Relaxed structures from a DFT study of thiophene adsorbed on amorphous Al2O3 with 7.2 OH per nm²

They can include metastable forms and reference structures, such as a clean host or a free molecule. Learned potentials proposed many of the starting structures, and made any amorphous part.

A slab (Al36C4H18O61S), relaxed in r2SCAN+rVV10 with the first 52 atoms held:
120
Lattice="10.3634 0 0 -0.0736 10.699 0 0 0 33" pbc="T T F"
H 0.559 4.656 5
H 9.607 0.713 5.199
H 5.632 10.403 5.731
O 0.467 5.129 5.829
O 9.748 10.666 5.761
H 9.216 6.821 6.071
O 5.081 10.394 6.52
H 5.85 3.325 6.611
H 1.074 0.032 6.696
O 8.667 6.339 6.703
O 9.895 2.857 6.856
O 7.309 9.059 6.923
O 7.394 1.112 7.008
O 5.21 2.731 7.013
O 2.407 3.369 7.13
Al 9.449 4.684 7.081
Al 1.776 5.05 7.104
O 2.843 6.349 7.106
Al 8.641 10.293 7.097
O 1.708 0.529 7.281
Al 1.059 2.227 7.485
Al 5.694 1.061 7.626
O 7.882 4.029 7.639
O 9.609 8.793 7.656
Al 5.698 9.097 7.78
Al 8.473 2.212 7.85
Al 8.071 7.673 7.858
O 3.776 9.044 8.201
Al 3.864 3.176 8.336
O 0.419 4.942 8.326
O 9.387 0.712 8.424
Al 3.141 7.388 8.432
O 4.031 1.361 8.509
O 6.329 7.542 8.528
Al 2.936 10.63 8.5
O 5.972 10.427 8.972
Al 6.879 4.149 9.114
O 0.801 2.328 9.245
O 5.134 4.168 9.174
Al 10.305 8.272 9.16
O 1.593 7.613 9.329
O 9.011 7.104 9.36
O 7.605 2.534 9.503
O 2.728 4.054 9.619
Al 0.226 0.58 9.739
O 4.096 6.629 9.674
Al 0.954 4.024 9.782
O 1.936 10.629 9.955
O 7.274 5.504 10.122
Al 5.875 6.843 10.183
O 9.971 9.604 10.252
Al 4.009 4.947 10.604
Al 5.883 10.122 10.642
Al 8.893 5.929 10.704
O 10.067 4.557 10.955
Al 8.008 1.818 11.092
Al 1.993 7.281 11.08
O 9.727 1.309 11.204
O 6.368 8.45 11.191
O 4.383 10.54 11.5
O 6.876 0.555 11.582
O 2.475 5.654 11.562
O 5.235 5.973 11.619
O 0.283 7.438 11.674
Al 2.549 10.397 11.69
O 4.489 3.603 11.817
Al 10.095 9.14 11.9
O 2.756 8.528 12.071
O 7.611 3.121 12.18
O 2.3 1.439 12.305
O 8.624 5.932 12.512
O 0.893 10.234 12.52
Al 0.377 1.219 12.718
Al 3.502 2.55 12.809
Al 6.015 3.337 12.811
Al 9.696 4.351 12.83
Al 7.068 8.509 12.87
Al 5.348 0.23 13.042
O 8.817 8.615 12.955
O 0.207 2.887 13.347
Al 2.253 5.398 13.292
Al 5.143 6.144 13.322
O 5.059 1.91 13.498
Al 9.955 7.054 13.457
O 0.554 5.527 13.552
H 1.587 3.34 13.805
O 2.554 3.715 13.788
O 6.496 7.148 13.803
O 6.605 9.981 13.785
O 6.044 4.722 13.932
O 3.5 6.544 13.881
Al 2.858 8.344 13.94
O 3.85 10.011 13.908
O 9.446 0.824 13.96
Al 7.655 5.635 14.101
O 0.996 8.053 14.179
O 8.653 4.165 14.364
Al 8.016 10.668 14.672
Al 9.233 2.507 14.764
O 8.858 6.769 14.946
H 3.849 10.189 14.864
H 0.875 8.295 15.106
O 7.597 1.615 15.238
H 8.555 7.615 15.339
O 3.033 8.537 15.707
H 6.858 1.884 15.797
O 8.377 9.429 15.84
O 10.206 2.451 16.203
H 3.092 7.743 16.238
H 2.09 1.909 16.254
C 3.123 1.871 16.581
H 8.957 9.659 16.568
H 10.273 3.24 16.74
S 4.009 3.322 16.766
H 3.42 10.466 16.938
C 3.869 0.784 16.961
C 5.168 1.142 17.405
C 5.384 2.497 17.361
H 6.257 3.047 17.679
H 5.905 0.431 17.756

A slab (Al36C4H18O61S), relaxed in r2SCAN+rVV10 with the first 52 atoms held:
120
Lattice="10.3634 0 0 -0.0736 10.699 0 0 0 33" pbc="T T F"
H 0.559 4.656 5
H 9.607 0.713 5.199
H 5.632 10.403 5.731
O 0.467 5.129 5.829
O 9.748 10.666 5.761
H 9.216 6.821 6.071
O 5.081 10.394 6.52
H 5.85 3.325 6.611
H 1.074 0.032 6.696
O 8.667 6.339 6.703
O 9.895 2.857 6.856
O 7.309 9.059 6.923
O 7.394 1.112 7.008
O 5.21 2.731 7.013
O 2.407 3.369 7.13
Al 9.449 4.684 7.081
Al 1.776 5.05 7.104
O 2.843 6.349 7.106
Al 8.641 10.293 7.097
O 1.708 0.529 7.281
Al 1.059 2.227 7.485
Al 5.694 1.061 7.626
O 7.882 4.029 7.639
O 9.609 8.793 7.656
Al 5.698 9.097 7.78
Al 8.473 2.212 7.85
Al 8.071 7.673 7.858
O 3.776 9.044 8.201
Al 3.864 3.176 8.336
O 0.419 4.942 8.326
O 9.387 0.712 8.424
Al 3.141 7.388 8.432
O 4.031 1.361 8.509
O 6.329 7.542 8.528
Al 2.936 10.63 8.5
O 5.972 10.427 8.972
Al 6.879 4.149 9.114
O 0.801 2.328 9.245
O 5.134 4.168 9.174
Al 10.305 8.272 9.16
O 1.593 7.613 9.329
O 9.011 7.104 9.36
O 7.605 2.534 9.503
O 2.728 4.054 9.619
Al 0.226 0.58 9.739
O 4.096 6.629 9.674
Al 0.954 4.024 9.782
O 1.936 10.629 9.955
O 7.274 5.504 10.122
Al 5.875 6.843 10.183
O 9.971 9.604 10.252
Al 4.009 4.947 10.604
Al 5.891 10.12 10.64
Al 8.891 5.94 10.71
O 10.049 4.545 10.953
Al 8.022 1.815 11.085
Al 1.986 7.261 11.079
O 9.749 1.326 11.214
O 6.377 8.448 11.19
O 4.391 10.531 11.498
O 6.889 0.556 11.575
O 2.472 5.642 11.562
O 5.226 5.978 11.624
O 0.255 7.408 11.644
Al 2.556 10.394 11.686
O 4.519 3.559 11.76
Al 10.102 9.116 11.896
O 2.725 8.533 12.059
O 7.654 3.12 12.182
O 2.316 1.424 12.334
O 8.602 5.926 12.526
O 0.882 10.223 12.534
Al 0.406 1.205 12.713
Al 3.503 2.588 12.835
Al 6.024 3.338 12.766
Al 9.647 4.356 12.808
Al 7.065 8.494 12.871
Al 5.355 0.232 13.036
O 8.816 8.625 12.962
O 0.301 2.916 13.341
Al 2.267 5.35 13.304
Al 5.127 6.142 13.334
Al 9.947 7.021 13.443
O 5.085 1.91 13.498
O 0.549 5.506 13.528
H 1.237 3.253 13.653
O 2.636 3.739 13.807
O 6.486 7.149 13.817
O 6.626 9.986 13.781
O 9.43 0.911 13.942
O 6.046 4.71 13.89
O 3.475 6.58 13.866
Al 2.828 8.339 13.934
O 3.899 9.975 13.902
Al 7.624 5.624 14.176
O 0.953 8.054 14.158
O 8.654 4.131 14.353
Al 8.055 10.642 14.638
Al 9.163 2.506 14.87
O 8.886 6.748 14.94
H 0.67 8.623 14.884
H 3.86 10.105 14.864
H 8.621 7.601 15.34
O 7.623 1.539 15.355
O 2.993 8.651 15.686
H 6.854 1.856 15.835
O 8.536 9.409 15.776
O 10.082 2.513 16.323
H 2.514 8.11 16.313
H 0.392 3.177 16.463
H 4.47 6.979 16.499
H 8.892 9.692 16.62
H 3.603 4.484 16.712
C 5.09 6.117 16.71
C 4.615 4.841 16.823
H 7.055 7.114 16.844
C 6.501 6.186 16.863
S 5.881 3.734 17.139
C 7.076 4.959 17.082
H 8.115 4.714 17.248

A slab (Al36C4H18O61S), relaxed in r2SCAN+rVV10 with the first 52 atoms held:
120
Lattice="10.3634 0 0 -0.0736 10.699 0 0 0 33" pbc="T T F"
H 0.559 4.656 5
H 9.607 0.713 5.199
H 5.632 10.403 5.731
O 0.467 5.129 5.829
O 9.748 10.666 5.761
H 9.216 6.821 6.071
O 5.081 10.394 6.52
H 5.85 3.325 6.611
H 1.074 0.032 6.696
O 8.667 6.339 6.703
O 9.895 2.857 6.856
O 7.309 9.059 6.923
O 7.394 1.112 7.008
O 5.21 2.731 7.013
O 2.407 3.369 7.13
Al 9.449 4.684 7.081
Al 1.776 5.05 7.104
O 2.843 6.349 7.106
Al 8.641 10.293 7.097
O 1.708 0.529 7.281
Al 1.059 2.227 7.485
Al 5.694 1.061 7.626
O 7.882 4.029 7.639
O 9.609 8.793 7.656
Al 5.698 9.097 7.78
Al 8.473 2.212 7.85
Al 8.071 7.673 7.858
O 3.776 9.044 8.201
Al 3.864 3.176 8.336
O 0.419 4.942 8.326
O 9.387 0.712 8.424
Al 3.141 7.388 8.432
O 4.031 1.361 8.509
O 6.329 7.542 8.528
Al 2.936 10.63 8.5
O 5.972 10.427 8.972
Al 6.879 4.149 9.114
O 0.801 2.328 9.245
O 5.134 4.168 9.174
Al 10.305 8.272 9.16
O 1.593 7.613 9.329
O 9.011 7.104 9.36
O 7.605 2.534 9.503
O 2.728 4.054 9.619
Al 0.226 0.58 9.739
O 4.096 6.629 9.674
Al 0.954 4.024 9.782
O 1.936 10.629 9.955
O 7.274 5.504 10.122
Al 5.875 6.843 10.183
O 9.971 9.604 10.252
Al 4.009 4.947 10.604
Al 5.892 10.123 10.643
Al 8.891 5.935 10.699
O 10.051 4.549 10.949
Al 8.019 1.817 11.087
Al 1.989 7.269 11.084
O 9.745 1.323 11.212
O 6.373 8.447 11.189
O 4.391 10.528 11.504
O 6.897 0.553 11.573
O 2.474 5.649 11.566
O 5.234 5.972 11.62
O 0.266 7.423 11.664
Al 2.554 10.392 11.691
O 4.514 3.57 11.775
Al 10.09 9.123 11.897
O 2.739 8.529 12.069
O 7.644 3.123 12.185
O 2.311 1.422 12.33
O 8.607 5.928 12.509
O 0.88 10.22 12.529
Al 0.401 1.199 12.711
Al 3.493 2.587 12.838
Al 6.017 3.328 12.783
Al 9.662 4.359 12.803
Al 7.059 8.501 12.87
O 8.81 8.617 12.96
Al 5.331 0.227 13.051
O 0.291 2.914 13.316
Al 2.26 5.354 13.308
Al 5.126 6.134 13.325
O 5.074 1.908 13.493
O 0.54 5.51 13.531
Al 9.956 7.038 13.458
H 1.228 3.25 13.645
O 2.608 3.736 13.793
O 6.485 7.142 13.807
O 6.608 9.984 13.78
O 9.424 0.904 13.944
O 6.05 4.712 13.915
O 3.49 6.559 13.879
Al 2.847 8.331 13.942
O 3.856 9.993 13.914
Al 7.64 5.63 14.094
O 0.98 8.042 14.175
O 8.656 4.142 14.352
Al 8.03 10.657 14.647
Al 9.156 2.505 14.849
O 8.851 6.744 14.943
H 3.851 10.158 14.872
H 0.842 8.332 15.085
O 7.595 1.569 15.319
H 8.562 7.592 15.34
O 2.997 8.559 15.711
O 8.456 9.42 15.792
H 6.851 1.801 15.891
H 2.22 1.862 16.096
O 10.204 2.475 16.219
H 3.024 7.772 16.254
C 3.224 1.855 16.502
H 0.081 3.297 16.644
H 8.964 9.67 16.565
S 4.079 3.325 16.664
C 3.947 0.798 16.992
H 3.508 10.476 16.991
C 5.412 2.551 17.406
C 5.207 1.196 17.508
H 6.257 3.128 17.753
H 5.924 0.517 17.951

A slab (Al36C4H18O61S), relaxed in r2SCAN+rVV10 with the first 52 atoms held:
120
Lattice="10.3634 0 0 -0.0736 10.699 0 0 0 33" pbc="T T F"
H 0.559 4.656 5
H 9.607 0.713 5.199
H 5.632 10.403 5.731
O 0.467 5.129 5.829
O 9.748 10.666 5.761
H 9.216 6.821 6.071
O 5.081 10.394 6.52
H 5.85 3.325 6.611
H 1.074 0.032 6.696
O 8.667 6.339 6.703
O 9.895 2.857 6.856
O 7.309 9.059 6.923
O 7.394 1.112 7.008
O 5.21 2.731 7.013
O 2.407 3.369 7.13
Al 9.449 4.684 7.081
Al 1.776 5.05 7.104
O 2.843 6.349 7.106
Al 8.641 10.293 7.097
O 1.708 0.529 7.281
Al 1.059 2.227 7.485
Al 5.694 1.061 7.626
O 7.882 4.029 7.639
O 9.609 8.793 7.656
Al 5.698 9.097 7.78
Al 8.473 2.212 7.85
Al 8.071 7.673 7.858
O 3.776 9.044 8.201
Al 3.864 3.176 8.336
O 0.419 4.942 8.326
O 9.387 0.712 8.424
Al 3.141 7.388 8.432
O 4.031 1.361 8.509
O 6.329 7.542 8.528
Al 2.936 10.63 8.5
O 5.972 10.427 8.972
Al 6.879 4.149 9.114
O 0.801 2.328 9.245
O 5.134 4.168 9.174
Al 10.305 8.272 9.16
O 1.593 7.613 9.329
O 9.011 7.104 9.36
O 7.605 2.534 9.503
O 2.728 4.054 9.619
Al 0.226 0.58 9.739
O 4.096 6.629 9.674
Al 0.954 4.024 9.782
O 1.936 10.629 9.955
O 7.274 5.504 10.122
Al 5.875 6.843 10.183
O 9.971 9.604 10.252
Al 4.009 4.947 10.604
Al 5.892 10.123 10.643
Al 8.892 5.935 10.699
O 10.052 4.549 10.949
Al 8.018 1.818 11.087
Al 1.987 7.269 11.085
O 9.745 1.326 11.211
O 6.373 8.446 11.189
O 4.39 10.524 11.505
O 6.897 0.553 11.571
O 2.474 5.649 11.567
O 5.234 5.971 11.62
O 0.263 7.421 11.662
Al 2.552 10.392 11.691
O 4.513 3.569 11.772
Al 10.091 9.122 11.897
O 2.735 8.529 12.073
O 7.64 3.126 12.182
O 2.312 1.423 12.332
O 8.607 5.927 12.51
O 0.878 10.222 12.529
Al 0.4 1.201 12.711
Al 3.494 2.588 12.838
Al 6.015 3.329 12.781
Al 9.664 4.36 12.803
Al 7.058 8.501 12.87
O 8.809 8.618 12.963
Al 5.33 0.225 13.052
O 0.297 2.917 13.316
Al 2.262 5.351 13.308
Al 5.124 6.136 13.324
O 5.075 1.907 13.49
O 0.543 5.511 13.532
Al 9.953 7.037 13.459
H 1.226 3.249 13.652
O 2.626 3.741 13.804
O 6.484 7.141 13.805
O 6.607 9.984 13.778
O 9.417 0.91 13.935
O 6.043 4.711 13.919
O 3.487 6.56 13.881
Al 2.842 8.332 13.947
O 3.856 9.99 13.922
Al 7.638 5.628 14.094
O 0.971 8.048 14.174
O 8.654 4.139 14.348
Al 8.033 10.653 14.645
Al 9.152 2.504 14.853
O 8.849 6.739 14.943
H 3.855 10.164 14.879
H 0.795 8.402 15.055
O 7.594 1.565 15.32
H 8.566 7.588 15.344
O 2.996 8.553 15.716
O 8.49 9.409 15.771
H 6.849 1.811 15.882
H 2.396 1.902 15.96
O 10.187 2.468 16.228
H 4.085 3.89 16.239
H 2.943 7.765 16.257
C 3.347 1.822 16.472
C 4.247 2.902 16.648
H 0.135 3.282 16.619
H 8.83 9.664 16.629
C 3.79 0.666 17.06
H 3.253 10.388 17.058
C 5.353 2.553 17.379
H 6.17 3.181 17.703
S 5.295 0.9 17.84
